Relaxed surfaces of Ti3Re2Pt (P4/mmm)

Miller indices refer to the conventional cell with roughly a = 3.1 Å, c = 9.3 Å. A slab's termination, or an adsorbate's site, needn't be the most stable one. Unless it was free, the lattice is the bulk crystal's, which may come from another functional.

A (110) slab (4 Pt, 8 Re and 12 Ti atoms), relaxed in r2SCAN:
24
Lattice="4.4322 0 0 0 9.2763 0 0 0 21.3484" pbc="T T F"
Ti 0 0 7.449
Ti 0 2.998 7.365
Ti 0 6.278 7.365
Re 2.216 1.512 7.453
Pt 2.216 4.638 7.455
Re 2.216 7.764 7.453
Ti 2.216 3.031 9.537
Ti 2.216 6.245 9.537
Ti 2.216 0 9.567
Re 0 1.587 9.571
Pt 0 4.638 9.572
Re 0 7.689 9.571
Ti 0 0 11.781
Re 2.216 1.587 11.778
Ti 0 3.031 11.811
Pt 2.216 4.638 11.776
Ti 0 6.245 11.811
Re 2.216 7.689 11.778
Ti 2.216 0 13.899
Re 0 1.512 13.896
Pt 0 4.638 13.893
Re 0 7.764 13.896
Ti 2.216 2.998 13.983
Ti 2.216 6.278 13.983

A (110) slab with H added as an adsorbate (1 H, 8 Pt, 16 Re and 24 Ti atoms), relaxed in r2SCAN with the first 24 atoms held:
49
Lattice="8.8645 0 0 0 9.2763 0 0 0 21.3484" pbc="T T F"
Ti 0 2.998 6.115
Ti 4.432 2.998 6.115
Ti 0 6.278 6.115
Ti 4.432 6.278 6.115
Ti 0 0 6.199
Ti 4.432 0 6.199
Re 2.216 1.512 6.203
Re 6.648 1.512 6.203
Pt 2.216 4.638 6.205
Pt 6.648 4.638 6.205
Re 2.216 7.764 6.203
Re 6.648 7.764 6.203
Ti 2.216 0 8.317
Ti 6.648 0 8.317
Re 0 1.587 8.321
Re 4.432 1.587 8.321
Ti 2.216 3.031 8.287
Ti 6.648 3.031 8.287
Pt 0 4.638 8.322
Pt 4.432 4.638 8.322
Ti 2.216 6.245 8.287
Ti 6.648 6.245 8.287
Re 0 7.689 8.321
Re 4.432 7.689 8.321
Ti 4.434 0 10.533
Ti 8.861 0.001 10.531
Re 2.219 1.587 10.539
Re 6.648 1.582 10.531
Pt 2.216 4.635 10.529
Pt 6.648 4.638 10.522
Re 2.218 7.689 10.53
Re 6.65 7.693 10.526
Ti 4.437 3.028 10.557
Ti 8.861 3.03 10.565
Ti 0.004 6.246 10.563
Ti 4.431 6.249 10.561
Re 4.463 1.513 12.642
Pt -0.001 4.64 12.642
Pt 4.438 4.634 12.633
Re 4.427 7.77 12.648
Re 8.86 7.755 12.638
Ti 2.221 0.002 12.675
Ti 6.666 0.002 12.654
Re 0.001 1.533 12.652
Ti 2.244 2.989 12.748
Ti 6.653 2.998 12.745
Ti 2.221 6.292 12.734
Ti 6.654 6.283 12.726
H 1.406 1.536 13.812

A (110) slab with H added as an adsorbate (1 H, 8 Pt, 16 Re and 24 Ti atoms), relaxed in r2SCAN with the first 24 atoms held:
49
Lattice="8.8645 0 0 0 9.2763 0 0 0 21.3484" pbc="T T F"
Ti 0 2.998 6.115
Ti 4.432 2.998 6.115
Ti 0 6.278 6.115
Ti 4.432 6.278 6.115
Ti 0 0 6.199
Ti 4.432 0 6.199
Re 2.216 1.512 6.203
Re 6.648 1.512 6.203
Pt 2.216 4.638 6.205
Pt 6.648 4.638 6.205
Re 2.216 7.764 6.203
Re 6.648 7.764 6.203
Ti 2.216 0 8.317
Ti 6.648 0 8.317
Re 0 1.587 8.321
Re 4.432 1.587 8.321
Ti 2.216 3.031 8.287
Ti 6.648 3.031 8.287
Pt 0 4.638 8.322
Pt 4.432 4.638 8.322
Ti 2.216 6.245 8.287
Ti 6.648 6.245 8.287
Re 0 7.689 8.321
Re 4.432 7.689 8.321
Ti 4.436 0.001 10.537
Ti 8.861 0.001 10.537
Re 2.216 1.586 10.53
Re 6.648 1.58 10.539
Pt 2.216 4.639 10.507
Pt 6.648 4.638 10.528
Re 2.216 7.681 10.516
Re 6.648 7.695 10.529
Ti 4.439 3.025 10.568
Ti 8.858 3.025 10.568
Ti 4.434 6.247 10.562
Ti 8.863 6.247 10.562
Pt 4.438 4.639 12.638
Pt 8.859 4.639 12.638
Re 0.003 7.757 12.641
Re 4.429 7.757 12.641
Ti 2.216 9.259 12.642
Ti 6.648 0.003 12.659
Re 4.438 1.53 12.657
Re 8.859 1.53 12.657
Ti 2.216 3.021 12.71
Ti 2.216 6.285 12.727
Ti 6.648 6.288 12.733
Ti 6.648 2.992 12.752
H 2.216 1.511 13.826
